Relaxed point defects in CsK7Si8 (P4122)

Each is one defect in a periodic cell, named by the atoms that it adds and removes. Nearby atoms may have rearranged, and its site needn't be the most stable one. Unless it was free, the lattice is the bulk crystal's, which may come from another functional.

Cs in place of one Si atom (Cs5K28Si31, charge +2, atomic moments summing to 0.3 μB), relaxed in r2SCAN+rVV10:
64
Lattice="10.5401 0 0 0 10.5401 0 0 0 17.4306" pbc="T T T"
K 5.319 6.332 0.005
Si 1.986 1.638 1.27
Si 8.567 6.986 1.265
Si 7.289 9.042 1.314
Si 3.278 3.658 1.384
K 9.233 1.272 1.996
K 3.879 9.23 2.045
K 1.359 6.679 2.125
Cs 6.829 3.69 2.204
Si 1.485 3.319 2.936
Si 6.822 7.291 2.88
Si 3.522 2 3.115
Si 8.868 8.549 3.101
K 4.185 5.29 4.096
K 0.953 0.134 4.203
K 9.377 5.293 4.202
K 6.271 0.015 4.292
Si 8.613 2.151 5.47
Si 3.415 8.513 5.497
Si 1.46 7.338 5.605
Si 6.609 3.42 5.967
K 1.096 3.644 6.213
Cs 7.025 6.966 6.412
K 9.289 9.506 6.546
K 3.851 1.355 6.595
Si 1.964 8.912 7.35
Si 7.23 1.554 7.35
Si 8.529 3.606 7.395
Cs 3.792 5.777 7.815
K 10.304 6.338 8.68
K 10.49 1.212 8.768
K 5.319 9.568 8.757
K 5.918 3.813 9.303
Si 2.022 3.63 9.9
Si 3.337 1.587 10.038
Si 8.5 8.908 10.014
Si 7.138 6.918 10.099
K 1.195 9.35 10.812
K 9.291 3.884 11.021
K 6.742 1.223 11.068
Cs 3.668 7.029 11.203
Si 3.678 3.354 11.632
Si 1.646 2.066 11.705
Si 8.951 7.212 11.678
Si 6.949 8.549 11.843
K 4.163 0.079 13.129
K 1.13 5.296 13.136
K 6.394 5.284 13.136
K 9.471 10.492 13.13
Si 6.962 2.013 14.333
Si 9.028 3.28 14.364
Si 1.725 8.539 14.353
Si 3.774 7.285 14.618
Cs 3.742 3.726 15.247
K 9.187 6.668 15.221
K 1.291 1.289 15.25
K 6.65 9.218 15.309
Si 7.322 3.686 16.013
Si 8.588 1.628 16.07
Si 3.269 9.051 16.148
Si 2.007 6.98 16.191
K 5.301 1.176 17.399
K 0.001 4.211 17.376
K 0.009 9.423 17.39

K in place of one Si atom (Cs4K29Si31, charge +1), relaxed in r2SCAN+rVV10:
64
Lattice="10.5401 0 0 0 10.5401 0 0 0 17.4306" pbc="T T T"
K 5.279 6.2 0.009
K 10.521 4.118 0.063
K 0.283 9.409 0.062
K 6.966 9.568 0.455
Si 8.683 6.942 1.232
Si 1.965 1.637 1.379
Si 3.236 3.689 1.474
K 1.36 6.528 2.219
Cs 6.837 3.894 2.253
K 3.699 9.108 2.326
K 9.343 1.388 2.42
Si 6.85 7.484 2.923
Si 3.701 1.914 3.029
Si 8.908 8.478 2.993
Si 1.64 3.21 3.188
K 9.424 5.201 4.424
K 4.188 5.285 4.399
K 1.128 0.014 4.459
K 6.307 0.004 4.536
Si 1.518 7.288 5.637
Si 3.581 8.557 5.679
Si 8.891 1.972 5.751
Si 6.841 3.253 5.839
K 9.249 9.245 6.544
K 3.846 1.389 6.583
K 1.326 3.902 6.593
Cs 6.802 6.81 6.558
Si 3.215 6.82 7.283
Si 1.948 8.87 7.429
Si 7.246 1.521 7.458
Si 8.524 3.576 7.522
K 10.532 1.096 8.743
K 5.254 4.171 8.731
K 0 6.329 8.729
K 5.239 9.409 8.68
Si 3.245 1.548 10.019
Si 1.969 3.61 10.002
Si 8.615 8.834 9.965
Si 7.343 6.784 10.11
K 6.641 1.357 10.831
Cs 3.736 6.827 10.875
K 1.298 9.268 10.89
K 9.188 3.871 10.955
Si 3.696 3.273 11.626
Si 6.891 8.587 11.594
Si 1.643 2.01 11.783
Si 8.941 7.306 11.839
K 4.155 0.076 13.023
K 1.136 5.329 13.033
K 9.464 10.529 13.033
K 6.395 5.215 13.054
Si 6.924 1.921 14.356
Si 9.001 3.158 14.498
Si 3.804 7.247 14.507
Si 1.823 8.608 14.462
K 6.671 9.023 14.703
Cs 3.622 3.766 15.163
K 1.222 1.264 15.269
K 9.329 6.562 15.307
Si 7.219 3.622 16.026
Si 8.448 1.534 16.216
Si 2.132 6.959 16.199
Si 3.515 8.952 16.186
K 4.919 1.418 17.241

K in place of one Si atom (Cs4K29Si31, charge +3), relaxed in r2SCAN+rVV10:
64
Lattice="10.5401 0 0 0 10.5401 0 0 0 17.4306" pbc="T T T"
K 4.881 1.1 -0.001
K 5.206 6.472 -0.001
K 0.468 9.227 0.365
Si 1.687 1.823 1.158
Si 8.563 7.085 1.165
Si 7.335 9.203 1.232
Si 3.156 3.733 1.379
Cs 6.733 3.79 2.11
K 3.943 9.153 2.231
K 1.385 6.658 2.389
Si 6.836 7.428 2.789
K 9.307 1.383 2.868
Si 3.356 1.909 2.938
Si 1.446 3.374 3.018
Si 8.917 8.608 3.006
K 6.314 0 4.414
K 4.167 5.196 4.378
K 9.364 5.318 4.399
K 1.17 10.456 4.495
Si 3.59 8.48 5.591
Si 6.94 3.2 5.725
Si 1.508 7.237 5.683
Si 9.003 1.949 5.907
K 1.314 3.877 6.528
Cs 6.82 6.819 6.464
K 3.863 1.333 6.585
K 9.286 9.226 6.602
Si 3.28 6.759 7.225
Si 7.22 1.521 7.442
Si 2.043 8.823 7.428
Si 8.47 3.598 7.549
K 5.276 4.159 8.674
K 0.014 6.332 8.684
K 5.266 9.367 8.659
K 0.035 1.086 8.751
Si 3.293 1.505 10.029
Si 2.072 3.581 9.986
Si 8.594 8.856 10.003
Si 7.29 6.85 10.082
Cs 3.701 6.812 10.749
K 6.66 1.316 10.754
K 9.213 3.901 10.842
K 1.309 9.238 10.847
Si 3.728 3.204 11.701
Si 6.957 8.554 11.75
Si 1.658 1.973 11.75
Si 8.98 7.214 11.763
K 6.181 5.449 12.887
K 9.466 10.476 12.882
K 1.177 5.317 12.991
K 4.192 10.473 12.961
Si 6.957 2.044 14.389
Si 8.981 3.266 14.409
Si 3.61 7.34 14.384
Si 1.557 8.621 14.432
K 1.44 1.316 15.028
K 6.508 9.002 15.106
K 9.252 6.787 15.163
Cs 3.701 3.856 15.252
Si 7.242 3.894 15.772
Si 2.029 6.957 16.122
Si 3.287 9.017 16.071
K 8.871 1.007 16.947
K 0.077 4.53 17.426

K in place of one Si atom (Cs4K29Si31, charge -1), relaxed in r2SCAN+rVV10:
64
Lattice="10.5401 0 0 0 10.5401 0 0 0 17.4306" pbc="T T T"
K 10.513 4.159 0.08
K 0.205 9.376 0.141
K 7.091 9.644 0.62
Si 8.628 6.89 1.293
Si 1.953 1.656 1.355
Si 3.235 3.71 1.453
Cs 6.812 3.821 2.266
K 1.282 6.591 2.314
K 3.743 9.089 2.297
K 9.328 1.466 2.43
Si 6.84 7.301 2.856
Si 3.671 1.934 3.019
Si 1.605 3.248 3.136
Si 8.927 8.529 3.095
K 4.249 5.339 4.321
K 9.357 5.35 4.377
K 1.091 10.474 4.365
K 6.383 10.48 4.486
Si 1.57 7.235 5.702
Si 3.589 8.566 5.689
Si 8.918 2.005 5.784
Si 6.85 3.246 5.867
Cs 6.86 6.842 6.425
K 3.878 1.378 6.517
K 1.319 3.907 6.498
K 9.306 9.24 6.484
Si 3.329 6.842 7.323
Si 7.268 1.497 7.467
Si 1.978 8.844 7.464
Si 8.513 3.579 7.567
K 0.007 1.081 8.707
K 5.265 4.212 8.689
K 0.008 6.316 8.697
K 5.281 9.396 8.661
Si 3.26 1.554 10.008
Si 1.97 3.606 9.976
Si 8.624 8.837 9.97
Si 7.337 6.798 10.097
K 6.646 1.354 10.816
K 9.184 3.868 10.95
Cs 3.753 6.829 10.859
K 1.3 9.266 10.879
Si 3.693 3.288 11.612
Si 6.923 8.576 11.631
Si 1.647 2.012 11.765
Si 8.963 7.279 11.813
K 4.157 0.079 13.022
K 1.119 5.342 13.042
K 6.401 5.253 13.066
K 9.459 10.502 13.054
Si 6.915 1.947 14.296
Si 8.995 3.179 14.447
Si 1.76 8.609 14.382
Si 3.773 7.288 14.458
K 6.653 9.064 14.791
Cs 3.627 3.791 15.185
K 1.208 1.253 15.317
K 9.287 6.566 15.354
Si 7.224 3.623 15.995
Si 8.438 1.539 16.144
Si 3.442 9.004 16.106
Si 2.102 6.998 16.151
K 4.943 1.405 17.267
K 5.304 6.254 17.425

K in place of one Si atom (Cs4K29Si31, charge +2, atomic moments summing to 0.3 μB), relaxed in r2SCAN+rVV10:
64
Lattice="10.5401 0 0 0 10.5401 0 0 0 17.4306" pbc="T T T"
K 0.421 9.251 0.317
Si 1.696 1.808 1.176
Si 8.568 7.091 1.185
Si 7.353 9.213 1.238
Si 3.144 3.733 1.384
Cs 6.71 3.834 2.145
K 3.943 9.165 2.191
K 1.385 6.654 2.351
K 9.27 1.416 2.847
Si 6.835 7.446 2.795
Si 3.367 1.92 2.948
Si 1.437 3.367 3.024
Si 8.92 8.624 3.02
K 6.31 0.003 4.414
K 4.16 5.191 4.374
K 9.363 5.317 4.394
K 1.16 10.456 4.471
Si 3.585 8.477 5.584
Si 6.935 3.195 5.733
Si 1.508 7.227 5.679
Si 8.996 1.939 5.906
K 1.308 3.868 6.536
Cs 6.819 6.812 6.471
K 3.862 1.326 6.584
K 9.286 9.225 6.614
Si 3.282 6.756 7.222
Si 2.039 8.816 7.421
Si 7.22 1.518 7.451
Si 8.473 3.591 7.549
K 5.272 4.154 8.682
K 0.009 6.322 8.702
K 5.276 9.373 8.675
K 0.033 1.085 8.758
Si 3.299 1.511 10.01
Si 2.045 3.58 9.975
Si 8.589 8.868 10.002
Si 7.291 6.845 10.084
K 6.661 1.346 10.794
Cs 3.72 6.796 10.774
K 9.202 3.895 10.871
K 1.309 9.228 10.869
Si 1.651 1.966 11.721
Si 3.721 3.211 11.666
Si 8.989 7.228 11.747
Si 6.951 8.553 11.739
K 6.26 5.391 12.945
K 9.453 10.506 12.874
K 1.161 5.285 13.004
K 4.198 10.503 12.969
Si 7.019 2.037 14.329
Si 8.976 3.214 14.343
Si 3.612 7.351 14.387
Si 1.55 8.623 14.445
K 1.413 1.34 15.018
K 6.53 9.036 15.092
Cs 3.752 3.845 15.23
K 9.219 6.726 15.157
Si 7.262 3.802 15.917
Si 2.03 6.961 16.13
Si 3.291 9.026 16.074
K 8.833 1.097 16.962
K 4.932 1.151 17.413
K 0.032 4.486 17.397
K 5.251 6.46 17.386

K in place of one Si atom (Cs4K29Si31, charge -2, atomic moments summing to 0.5 μB), relaxed in r2SCAN+rVV10:
64
Lattice="10.5401 0 0 0 10.5401 0 0 0 17.4306" pbc="T T T"
K 10.524 4.16 0.065
K 0.207 9.365 0.129
K 7.178 9.597 0.623
Si 1.942 1.65 1.392
Si 8.687 6.838 1.358
Si 3.212 3.711 1.469
Cs 6.793 3.79 2.221
K 1.326 6.602 2.317
K 3.81 9.152 2.276
K 9.296 1.451 2.415
Si 6.899 7.244 2.909
Si 3.637 1.967 3.068
Si 1.547 3.275 3.132
Si 8.981 8.482 3.145
K 4.265 5.339 4.318
K 9.384 5.302 4.392
K 1.088 10.476 4.353
K 6.397 10.5 4.411
Si 1.563 7.221 5.726
Si 3.579 8.558 5.687
Si 8.918 1.998 5.793
Si 6.858 3.252 5.864
Cs 6.866 6.842 6.424
K 3.889 1.366 6.501
K 1.332 3.897 6.495
K 9.309 9.244 6.483
Si 3.338 6.841 7.334
Si 7.253 1.496 7.463
Si 1.981 8.84 7.475
Si 8.512 3.572 7.576
K 10.538 1.08 8.717
K 5.267 4.213 8.686
K 0.003 6.317 8.7
K 5.281 9.398 8.66
Si 3.258 1.551 9.999
Si 1.97 3.606 9.963
Si 8.619 8.858 9.953
Si 7.322 6.819 10.073
K 6.645 1.367 10.828
Cs 3.751 6.822 10.874
K 1.286 9.261 10.892
K 9.181 3.88 10.951
Si 3.683 3.282 11.608
Si 6.925 8.589 11.619
Si 1.628 2.009 11.741
Si 8.958 7.286 11.782
K 4.121 0.083 13.024
K 1.103 5.334 13.059
K 6.412 5.284 13.075
K 9.449 10.495 13.087
Si 6.922 1.961 14.277
Si 9.02 3.204 14.407
Si 1.715 8.592 14.376
Si 3.745 7.297 14.463
K 6.575 9.122 14.78
Cs 3.662 3.794 15.184
K 1.228 1.268 15.338
K 9.26 6.579 15.373
Si 7.251 3.644 15.96
Si 8.454 1.559 16.104
Si 2.05 6.959 16.116
Si 3.382 8.988 16.122
K 4.964 1.398 17.3
K 5.297 6.281 17.42

Si in place of one Cs atom (Cs3K28Si33, charge +1), loosely relaxed in r2SCAN+rVV10:
64
Lattice="10.5401 0 0 0 10.5401 0 0 0 17.4306" pbc="T T T"
K 10.495 4.201 0.01
K 5.153 6.346 0.039
K 10.411 9.398 0.063
Si 1.895 1.627 1.328
Si 3.216 3.636 1.424
Si 8.221 6.918 1.545
Si 7.081 9.073 1.57
K 3.73 9.274 1.965
K 9.247 1.312 2.22
Cs 6.814 3.69 2.162
K 1.254 6.603 2.311
Si 1.446 3.304 3.019
Si 3.452 1.953 3.144
Si 8.844 8.597 3.169
Si 6.715 7.508 3.363
K 6.365 0.374 4.314
K 4.325 4.957 4.306
K 0.91 0.095 4.44
K 9.196 5.376 4.637
Si 3.303 8.585 5.192
Si 5.565 8.01 5.527
Si 1.642 6.997 5.703
Si 8.982 1.896 5.762
Si 6.975 3.245 5.84
K 1.394 3.718 6.443
K 4.04 1.28 6.717
K 8.732 8.898 6.651
Si 3.757 6.849 6.82
Si 2.396 8.717 7.384
Si 7.357 1.55 7.506
Si 8.687 3.568 7.481
K 5.567 4.373 8.607
K 0.071 1.002 8.712
K 10.509 6.288 8.727
K 5.641 9.318 8.708
Si 2.141 3.556 9.852
Si 3.374 1.464 10.038
Si 7.429 6.859 10.137
Si 8.725 8.893 10.16
Cs 3.81 6.859 10.755
K 6.715 1.327 10.892
K 9.291 3.797 10.944
K 1.367 9.297 11.067
Si 3.842 3.291 11.524
Si 1.766 2.07 11.744
Si 9.14 7.178 11.799
Si 7.091 8.481 11.892
K 6.398 5.245 13.024
K 1.214 5.26 13.032
K 4.234 0.018 13.092
K 9.444 0.018 13.127
Si 6.944 1.987 14.371
Si 9.014 3.238 14.434
Si 1.574 8.593 14.449
Si 3.603 7.277 14.501
Cs 3.695 3.714 15.175
K 9.179 6.615 15.155
K 1.246 1.285 15.312
K 6.62 9.165 15.333
Si 7.253 3.715 16.004
Si 3.269 9.047 16.094
Si 8.502 1.646 16.194
Si 1.951 7.013 16.245
K 5.215 1.186 17.399

Si in place of one Cs atom (Cs3K28Si33, charge +3), relaxed in r2SCAN+rVV10:
64
Lattice="10.5401 0 0 0 10.5401 0 0 0 17.4306" pbc="T T T"
K 5.266 1.135 0.01
K 5.297 6.346 0.017
Si 1.973 1.535 1.367
Si 3.236 3.555 1.413
Si 8.524 6.994 1.389
Si 7.191 9.059 1.523
K 9.292 1.289 2.134
K 1.348 6.576 2.085
K 3.848 9.18 2.127
Cs 6.885 3.732 2.187
Si 1.465 3.252 3.021
Si 6.882 7.306 3.143
Si 8.952 8.62 3.099
Si 3.5 1.963 3.221
K 4.216 5.229 4.005
K 6.358 0.182 4.355
K 9.454 5.537 4.426
K 1.101 10.407 4.445
Si 8.558 2.554 5.541
Si 2.085 7.134 5.534
Si 3.978 8.588 5.615
Si 6.564 3.813 6.014
K 1.414 3.897 6.362
Si 6.217 6.207 6.545
K 8.625 8.661 6.525
K 3.899 1.407 6.706
Si 3.82 6.56 7.058
Si 7.136 2.069 7.53
Si 8.593 3.96 7.459
Si 2.559 8.554 7.526
K 10.416 1.096 8.623
K 0.176 6.363 8.694
K 5.532 9.454 8.652
K 5.235 4.2 9.066
Si 1.969 3.5 9.849
Si 7.305 6.878 9.92
Si 3.256 1.462 10.049
Si 8.621 8.948 9.964
K 9.189 3.846 10.939
Cs 3.731 6.878 10.881
K 1.293 9.286 10.932
K 6.584 1.347 10.983
Si 9.062 7.184 11.537
Si 1.537 1.97 11.7
Si 3.559 3.231 11.657
Si 6.996 8.519 11.675
K 1.138 5.264 13.059
K 6.349 5.293 13.051
K 4.163 10.526 13.108
K 9.41 10.534 13.076
Si 6.934 2.007 14.324
Si 8.995 3.263 14.363
Si 1.655 8.531 14.379
Si 3.7 7.264 14.495
K 9.201 6.63 15.188
K 1.266 1.262 15.25
Cs 3.707 3.705 15.25
K 6.633 9.197 15.311
Si 7.267 3.696 16.003
Si 8.535 1.653 16.121
Si 3.267 8.992 16.134
Si 2.011 6.931 16.175
K 10.531 4.161 17.392
K 10.539 9.407 17.42

Si in place of one Cs atom (Cs3K28Si33, charge -1, atomic moments summing to 0.7 μB), relaxed in r2SCAN+rVV10:
64
Lattice="10.5401 0 0 0 10.5401 0 0 0 17.4306" pbc="T T T"
K 5.306 1.184 0.005
K 0.032 4.22 0.023
K 10.537 9.432 0.029
Si 8.453 7.018 1.141
Si 1.978 1.597 1.293
Si 7.208 9.1 1.255
Si 3.264 3.641 1.414
K 3.794 9.159 2.022
Cs 6.907 3.761 2.195
K 9.258 1.282 2.255
K 1.123 6.545 2.415
Si 6.738 7.339 2.812
Si 1.523 3.226 3.021
Si 8.809 8.553 2.976
Si 3.571 1.922 3.08
K 4.269 5.124 4.319
K 6.305 10.443 4.402
K 0.971 10.483 4.407
K 8.659 5.758 4.988
Si 3.386 8.572 5.418
Si 1.428 7.169 5.73
Si 8.942 1.783 5.769
Si 6.908 3.078 5.8
Si 5.423 7.582 6.213
K 1.257 3.83 6.353
K 3.939 1.287 6.65
K 8.746 8.886 6.703
Si 3.32 6.802 7.192
Si 2.021 8.831 7.418
Si 7.29 1.426 7.494
Si 8.597 3.456 7.481
K 5.554 4.539 8.447
K 0.072 1.004 8.675
K 0.035 6.283 8.757
K 5.487 9.381 8.847
Si 2.096 3.555 9.891
Si 3.369 1.499 10.049
Si 7.46 6.902 10.153
Si 8.726 8.943 10.186
K 6.727 1.405 10.846
Cs 3.833 6.832 10.807
K 9.289 3.849 10.932
K 1.394 9.301 10.975
Si 3.826 3.319 11.538
Si 1.773 2.056 11.783
Si 9.15 7.24 11.841
Si 7.089 8.52 11.901
K 6.439 5.293 13.035
K 4.283 0.036 13.084
K 9.51 0.041 13.108
K 1.229 5.285 13.063
Si 7.023 2.018 14.32
Si 9.071 3.311 14.399
Si 1.669 8.587 14.39
Si 3.71 7.291 14.472
Cs 3.755 3.72 15.196
K 9.254 6.661 15.215
K 1.31 1.287 15.296
K 6.717 9.205 15.307
Si 7.308 3.731 15.975
Si 8.59 1.688 16.132
Si 3.352 9.063 16.052
Si 2.049 7.027 16.202
K 5.24 6.346 17.409

Si in place of one Cs atom (Cs3K28Si33, charge -3), relaxed in r2SCAN+rVV10:
64
Lattice="10.5401 0 0 0 10.5401 0 0 0 17.4306" pbc="T T T"
K 5.306 1.165 0.008
K 0.052 4.214 0.012
K 0.035 9.444 0.018
Si 8.444 7.063 0.986
Si 7.188 9.122 1.191
Si 2 1.565 1.262
Si 3.257 3.636 1.372
K 3.783 9.096 2.125
Cs 6.912 3.77 2.21
K 9.264 1.258 2.344
K 0.985 6.475 2.509
Si 6.741 7.303 2.681
Si 8.793 8.525 2.89
Si 3.619 1.906 3.025
Si 1.554 3.175 3.004
K 4.206 5.238 4.307
K 1.033 10.401 4.436
K 6.292 10.27 4.476
K 8.332 5.928 5.209
Si 3.502 8.642 5.548
Si 1.402 7.225 5.694
Si 8.983 1.696 5.798
Si 6.946 2.976 5.762
K 1.214 3.922 6.313
Si 5.459 7.481 6.313
K 3.934 1.283 6.615
K 8.827 8.862 6.786
Si 3.274 6.81 7.248
Si 1.895 8.846 7.428
Si 7.308 1.364 7.495
Si 8.606 3.408 7.461
K 5.601 4.657 8.292
K 0.109 0.993 8.672
K 0.153 6.273 8.752
K 5.436 9.38 8.819
Si 2.113 3.564 9.917
Si 3.376 1.511 10.055
Si 7.525 6.907 10.153
Si 8.758 8.96 10.227
Cs 3.9 6.8 10.724
K 6.738 1.396 10.806
K 9.306 3.863 10.878
K 1.44 9.275 10.912
Si 3.85 3.316 11.549
Si 1.801 2.039 11.818
Si 9.188 7.257 11.877
Si 7.101 8.499 11.914
K 1.26 5.289 13.021
K 6.464 5.291 13.009
K 4.306 0.008 13.059
K 9.551 0.036 13.09
Si 7.043 2 14.311
Si 9.085 3.312 14.381
Si 3.715 7.293 14.44
Si 1.68 8.594 14.38
Cs 3.782 3.721 15.172
K 9.298 6.649 15.18
K 1.336 1.285 15.288
K 6.739 9.192 15.285
Si 7.32 3.728 15.954
Si 3.369 9.043 16.049
Si 8.61 1.692 16.123
Si 2.053 7.011 16.168
K 5.227 6.332 17.372

Si in place of one Cs atom (Cs3K28Si33, charge +2, atomic moments summing to 0.4 μB), relaxed in r2SCAN+rVV10:
64
Lattice="10.5401 0 0 0 10.5401 0 0 0 17.4306" pbc="T T T"
K 5.268 1.142 0.01
K 5.296 6.36 0.019
Si 1.967 1.535 1.379
Si 3.239 3.565 1.422
Si 8.522 6.993 1.376
Si 7.211 9.057 1.479
K 9.286 1.292 2.12
K 1.345 6.574 2.087
K 3.858 9.182 2.121
Cs 6.888 3.736 2.192
Si 1.465 3.249 3.019
Si 6.885 7.319 3.127
Si 8.938 8.632 3.093
Si 3.521 1.961 3.198
K 4.22 5.227 4.02
K 6.363 0.164 4.343
K 9.434 5.55 4.437
K 1.116 10.407 4.43
Si 8.557 2.545 5.546
Si 2.044 7.127 5.554
Si 3.955 8.569 5.599
Si 6.568 3.815 6.03
K 1.401 3.894 6.372
K 8.628 8.666 6.524
Si 6.239 6.228 6.551
K 3.897 1.395 6.695
Si 3.822 6.564 7.046
Si 7.131 2.028 7.512
Si 8.574 3.939 7.477
Si 2.55 8.552 7.523
K 10.413 1.111 8.637
K 5.545 9.438 8.642
K 0.159 6.365 8.704
K 5.231 4.203 9.053
Si 1.965 3.518 9.871
Si 7.318 6.88 9.932
Si 3.252 1.461 10.05
Si 8.633 8.934 9.968
K 9.19 3.854 10.946
Cs 3.735 6.879 10.876
K 1.296 9.281 10.945
K 6.58 1.345 10.983
Si 3.568 3.233 11.649
Si 9.06 7.203 11.578
Si 1.537 1.963 11.689
Si 6.994 8.516 11.685
K 6.364 5.291 13.049
K 1.144 5.264 13.058
K 4.153 10.529 13.106
K 9.406 10.535 13.077
Si 6.931 2.007 14.338
Si 8.999 3.272 14.373
Si 1.648 8.535 14.388
Si 3.708 7.267 14.499
K 9.201 6.635 15.192
K 1.264 1.261 15.25
Cs 3.707 3.704 15.25
K 6.639 9.197 15.308
Si 7.271 3.704 15.999
Si 8.54 1.645 16.11
Si 3.274 8.996 16.125
Si 2.011 6.927 16.161
K 10.533 4.151 17.393
K 0 9.404 17.419

Si in place of one Cs atom (Cs3K28Si33, charge -2, atomic moments summing to 0.4 μB), relaxed in r2SCAN+rVV10:
64
Lattice="10.5401 0 0 0 10.5401 0 0 0 17.4306" pbc="T T T"
K 5.312 1.17 0.007
K 0.053 4.21 0.004
K 0.032 9.439 0.017
Si 8.446 7.055 1.019
Si 7.211 9.134 1.207
Si 1.999 1.563 1.268
Si 3.268 3.621 1.389
K 3.788 9.101 2.077
Cs 6.924 3.772 2.206
K 9.261 1.266 2.317
K 1.008 6.478 2.495
Si 6.737 7.322 2.699
Si 8.801 8.524 2.913
Si 3.602 1.899 3.045
Si 1.543 3.178 3.001
K 4.22 5.191 4.311
K 1.011 10.431 4.428
K 6.308 10.325 4.456
K 8.369 5.894 5.178
Si 3.459 8.602 5.534
Si 1.421 7.182 5.725
Si 8.971 1.709 5.795
Si 6.936 2.989 5.771
K 1.198 3.877 6.295
Si 5.464 7.485 6.27
K 3.947 1.283 6.633
K 8.805 8.882 6.773
Si 3.292 6.862 7.245
Si 1.931 8.885 7.411
Si 7.306 1.377 7.504
Si 8.602 3.419 7.464
K 5.597 4.628 8.31
K 0.094 1.013 8.678
K 0.102 6.286 8.748
K 5.449 9.38 8.821
Si 2.112 3.556 9.909
Si 3.383 1.503 10.052
Si 7.507 6.911 10.144
Si 8.749 8.96 10.21
K 6.738 1.401 10.818
Cs 3.89 6.809 10.786
K 9.302 3.853 10.889
K 1.432 9.283 10.92
Si 3.852 3.315 11.543
Si 1.799 2.046 11.801
Si 9.185 7.243 11.847
Si 7.11 8.501 11.911
K 1.253 5.283 13.031
K 6.47 5.281 13.016
K 4.314 0.017 13.063
K 9.544 0.038 13.092
Si 7.044 2.001 14.31
Si 9.083 3.309 14.382
Si 3.726 7.287 14.447
Si 1.691 8.588 14.372
Cs 3.776 3.71 15.179
K 9.285 6.653 15.182
K 1.333 1.28 15.286
K 6.739 9.187 15.296
Si 7.321 3.72 15.962
Si 3.372 9.045 16.045
Si 8.613 1.685 16.121
Si 2.059 7.015 16.171
K 5.23 6.327 17.38

Si in place of one K atom (Cs4K27Si33, charge +1), loosely relaxed in r2SCAN+rVV10:
64
Lattice="10.5401 0 0 0 10.5401 0 0 0 17.4306" pbc="T T T"
K 5.303 1.23 0.109
K 10.364 4.152 0.121
K 5.403 6.179 0.117
K 9.718 0.186 1.166
Si 2.082 1.792 1.206
Si 8.567 7.111 1.246
Si 3.283 3.862 1.432
Si 7.011 8.938 1.491
Cs 7.18 3.37 2.264
K 1.225 6.789 2.296
K 3.774 9.269 2.284
Si 6.81 7.042 2.928
Si 1.503 3.339 2.981
Si 3.599 2.12 3.062
Si 8.664 8.5 3.228
K 0.926 0.2 4.308
K 6.381 0.148 4.4
K 4.192 5.306 4.352
K 9.382 5.259 4.421
Si 3.521 8.622 5.616
Si 1.463 7.338 5.671
Si 8.867 2.078 5.758
Si 6.807 3.326 5.875
K 3.866 1.392 6.548
K 1.342 3.947 6.498
Cs 6.789 6.893 6.543
K 9.232 9.352 6.596
Si 3.218 6.9 7.26
Si 1.936 8.952 7.412
Si 7.24 1.589 7.48
Si 8.491 3.667 7.544
K 10.499 1.186 8.71
K 5.223 4.235 8.719
K 10.478 6.4 8.703
K 5.237 9.442 8.688
Si 3.275 1.557 10.045
Si 1.928 3.57 10.024
Si 8.484 8.969 10.125
Si 7.258 6.904 10.224
K 6.635 1.388 10.819
Cs 3.639 6.859 10.823
K 1.222 9.342 10.771
K 9.107 3.926 10.885
Si 3.674 3.312 11.639
Si 1.681 1.964 11.831
Si 9.014 7.316 11.823
Si 6.921 8.558 11.939
K 4.273 0.112 13.026
K 9.372 0.111 13.037
K 1.026 5.109 12.993
K 6.331 5.263 12.994
Si 6.87 2.086 14.254
Si 8.943 3.341 14.34
Si 1.722 8.49 14.35
Si 3.741 7.207 14.495
Cs 3.666 3.544 15.241
K 9.146 6.661 15.263
K 1.079 1.257 15.356
K 6.865 9.278 15.482
Si 7.179 3.803 15.905
Si 8.404 1.754 16.067
Si 2.093 6.723 16.114
Si 3.411 8.877 16.141
Si 1.096 8.732 16.648

Si in place of one K atom (Cs4K27Si33, charge +3), relaxed in r2SCAN+rVV10:
64
Lattice="10.5401 0 0 0 10.5401 0 0 0 17.4306" pbc="T T T"
K 5.334 6.491 0.086
K 0.095 9.416 0.058
Si 1.627 1.87 0.938
Si 2.769 3.92 1.226
Si 8.419 7.114 1.237
Si 0.417 4.166 1.253
Si 7.208 9.218 1.422
K 3.867 9.289 2.077
Cs 6.623 3.862 2.261
K 1.269 6.98 2.342
K 9.073 1.328 2.453
Si 6.754 7.387 2.933
Si 1.389 2.957 3.04
Si 8.838 8.578 3.105
K 9.373 5.265 4.34
K 4.078 5.402 4.368
K 0.93 10.449 4.489
K 6.388 10.393 4.598
Si 3.509 8.6 5.538
Si 8.893 1.952 5.749
Si 1.496 7.247 5.722
Si 6.786 3.164 5.783
K 1.284 3.918 6.614
Cs 6.848 6.773 6.557
K 9.249 9.223 6.718
K 3.842 1.314 6.822
Si 3.323 6.914 7.255
Si 1.987 8.912 7.4
Si 7.252 1.486 7.453
Si 8.463 3.577 7.474
K 0.021 1.126 8.764
K 5.303 4.203 8.766
K 0.057 6.36 8.761
K 5.343 9.327 8.754
Si 2.116 3.585 10.009
Si 3.345 1.499 10.125
Si 8.688 8.835 10.105
Si 7.357 6.83 10.185
K 6.753 1.303 10.783
K 1.403 9.262 10.82
K 9.27 3.889 10.898
Cs 3.809 6.821 10.918
Si 3.758 3.229 11.743
Si 1.662 2.01 11.777
Si 7.038 8.555 11.826
Si 9.051 7.191 11.869
K 1.272 5.39 13.018
K 9.665 10.28 13.043
K 4.364 10.462 12.979
K 6.471 5.367 13.12
Si 7.368 2.111 14.394
Si 1.853 8.512 14.434
Si 3.914 7.294 14.609
Si 9.5 3.137 14.671
K 1.622 1.177 14.985
Cs 3.761 3.851 15.311
K 6.97 8.777 15.255
K 9.822 6.234 15.817
Si 3.582 9.231 15.974
Si 8.658 1.14 16.079
Si 7.689 3.475 16.315
Si 2.342 7.217 16.427
Si 10.033 2.813 17.008
K 5.315 1.132 17.338
